Relaxed crystal structures

Na4InO (F-43m), relaxed in r2SCAN:
{"group": "F-43m", "cell": {"a": 13.114}, "sites": [["Na", "24f", 0.1797, 0, 0], ["Na", "24g", 0.5769, 0.25, 0.25], ["Na", "16e", 0.3498, 0.3498, 0.3498], ["In", "16e", 0.5807, 0.5807, 0.5807], ["O", "16e", 0.8797, 0.8797, 0.8797]]}

K4SnO (F-43m), relaxed in r2SCAN:
{"group": "F-43m", "cell": {"a": 14.902}, "sites": [["K", "24f", 0.1817, 0, 0], ["K", "24g", 0.5744, 0.25, 0.25], ["K", "16e", 0.3524, 0.3524, 0.3524], ["Sn", "16e", 0.57, 0.57, 0.57], ["O", "16e", 0.8746, 0.8746, 0.8746]]}

Ba4GeO (Cmcm), relaxed in r2SCAN:
{"group": "Cmcm", "cell": {"a": 10.505, "b": 8.648, "c": 10.992}, "sites": [["Ba", "8f", 0, 0.2101, 0.0587], ["Ba", "8g", 0.188, 0.5561, 0.25], ["Ge", "4c", 0, 0.8975, 0.25], ["O", "4c", 0, 0.3806, 0.25]]}

Sr4ON (P2/m), relaxed in r2SCAN:
{"group": "P2/m", "cell": {"a": 6.594, "b": 3.825, "c": 7.047, "beta": 108.13}, "sites": [["Sr", "2m", 0.741, 0, 0.2098], ["Sr", "2n", 0.2335, 0.5, 0.2146], ["N", "1a", 0, 0, 0], ["O", "1e", 0.5, 0.5, 0]]}

Ba4HO (Imma), relaxed in r2SCAN:
{"group": "Imma", "cell": {"a": 8.743, "b": 8.548, "c": 11.668}, "sites": [["Ba", "8h", 0, 0.9901, 0.2284], ["Ba", "8i", 0.2129, 0.25, 0.997], ["O", "4a", 0, 0, 0], ["H", "4d", 0.25, 0.25, 0.75]]}

Ba4ZnO (P4/nmm), relaxed in r2SCAN:
{"group": "P4/nmm", "origin": 2, "cell": {"a": 4.121, "c": 26.854}, "sites": [["Ba", "2c", 0.25, 0.25, 0.0462], ["Ba", "2c", 0.25, 0.25, 0.8522], ["Ba", "2c", 0.25, 0.25, 0.2859], ["Ba", "2c", 0.25, 0.25, 0.4282], ["Zn", "2c", 0.25, 0.25, 0.6434], ["O", "2c", 0.25, 0.25, 0.9495]]}

La4ON (P4/nmm), relaxed in r2SCAN:
{"group": "P4/nmm", "origin": 2, "cell": {"a": 3.72, "c": 21.333}, "sites": [["La", "2c", 0.25, 0.25, 0.0608], ["La", "2c", 0.25, 0.25, 0.8175], ["La", "2c", 0.25, 0.25, 0.3081], ["La", "2c", 0.25, 0.25, 0.5618], ["N", "2c", 0.25, 0.25, 0.9348], ["O", "2c", 0.25, 0.25, 0.179]]}

Y4ON (P21/m), relaxed in revTPSS:
{"group": "P2_1/m", "cell": {"a": 6.908, "b": 3.452, "c": 19.926, "beta": 89.98}, "sites": [["Y", "2e", 0.8812, 0.25, 0.9399], ["Y", "2e", 0.3694, 0.25, 0.9373], ["Y", "2e", 0.3799, 0.25, 0.1821], ["Y", "2e", 0.8704, 0.25, 0.1811], ["Y", "2e", 0.8753, 0.25, 0.6899], ["Y", "2e", 0.3745, 0.25, 0.6928], ["Y", "2e", 0.376, 0.25, 0.4358], ["Y", "2e", 0.8742, 0.25, 0.4371], ["N", "2e", 0.8747, 0.25, 0.0607], ["N", "2e", 0.3779, 0.25, 0.8184], ["O", "2e", 0.3748, 0.25, 0.0613], ["O", "2e", 0.8725, 0.25, 0.8204]]}

Ba4GeO (I4mm), relaxed in r2SCAN:
{"group": "I4mm", "cell": {"a": 5.254, "c": 17.274}, "sites": [["Ba", "4b", 0, 0.5, 0.003], ["Ba", "2a", 0, 0, 0.1813], ["Ba", "2a", 0, 0, 0.8219], ["Ge", "2a", 0, 0, 0.6285], ["O", "2a", 0, 0, -0.0239]]}

Li4SrO (P4/nmm), relaxed in r2SCAN:
{"group": "P4/nmm", "origin": 2, "cell": {"a": 3.665, "c": 17.469}, "sites": [["Sr", "2c", 0.25, 0.25, 0.0728], ["O", "2c", 0.25, 0.25, 0.929], ["Li", "2c", 0.25, 0.25, 0.8179], ["Li", "2c", 0.25, 0.25, 0.2826], ["Li", "2c", 0.25, 0.25, 0.6383], ["Li", "2c", 0.25, 0.25, 0.4583]]}

Li4SrO (Pmmm), relaxed in r2SCAN:
{"group": "Pmmm", "cell": {"a": 3.511, "b": 5.064, "c": 20.665}, "sites": [["Sr", "1f", 0.5, 0.5, 0], ["O", "1b", 0.5, 0, 0], ["Sr", "2q", 0, 0, 0.0915], ["O", "2r", 0, 0.5, 0.0878], ["Li", "2t", 0.5, 0.5, 0.1455], ["Li", "2r", 0, 0.5, 0.2656], ["Li", "2s", 0.5, 0, 0.2589], ["Li", "2q", 0, 0, 0.3813], ["Li", "2t", 0.5, 0.5, 0.3816], ["Li", "1g", 0, 0.5, 0.5], ["Li", "1d", 0.5, 0, 0.5]]}

Li4CaO (P4/nmm), relaxed in r2SCAN:
{"group": "P4/nmm", "origin": 2, "cell": {"a": 3.389, "c": 19.281}, "sites": [["Ca", "2c", 0.25, 0.25, 0.0615], ["O", "2c", 0.25, 0.25, 0.9392], ["Li", "2c", 0.25, 0.25, 0.8365], ["Li", "2c", 0.25, 0.25, 0.2619], ["Li", "2c", 0.25, 0.25, 0.6414], ["Li", "2c", 0.25, 0.25, 0.452]]}

Li4CaO (I4/mmm), relaxed in r2SCAN:
{"group": "I4/mmm", "cell": {"a": 3.386, "c": 58.158}, "sites": [["Ca", "2a", 0, 0, 0], ["O", "2b", 0, 0, 0.5], ["Ca", "4e", 0, 0, 0.459], ["O", "4e", 0, 0, 0.0409], ["Li", "4e", 0, 0, 0.075], ["Li", "4e", 0, 0, 0.3925], ["Li", "4e", 0, 0, 0.1393], ["Li", "4e", 0, 0, 0.3294], ["Li", "4e", 0, 0, 0.2026], ["Li", "4e", 0, 0, 0.2659]]}

Li4CaO (P3m1), relaxed in r2SCAN:
{"group": "P3m1", "cell": {"a": 3.315, "c": 37.987}, "sites": [["O", "1a", 0, 0, 0], ["Ca", "1b", "1/3", "2/3", 0.0334], ["O", "1c", "2/3", "1/3", 0.0741], ["Ca", "1a", 0, 0, 0.1074], ["O", "1b", "1/3", "2/3", 0.1481], ["Ca", "1c", "2/3", "1/3", 0.182], ["Li", "1b", "1/3", "2/3", 0.2592], ["Li", "1a", 0, 0, 0.3251], ["Li", "1c", "2/3", "1/3", 0.3894], ["Li", "1b", "1/3", "2/3", 0.4531], ["Li", "1a", 0, 0, 0.5169], ["Li", "1c", "2/3", "1/3", 0.5808], ["Li", "1b", "1/3", "2/3", 0.6451], ["Li", "1a", 0, 0, 0.7094], ["Li", "1c", "2/3", "1/3", 0.7736], ["Li", "1b", "1/3", "2/3", 0.837], ["Li", "1a", 0, 0, 0.8995], ["Li", "1c", "2/3", "1/3", 0.977]]}
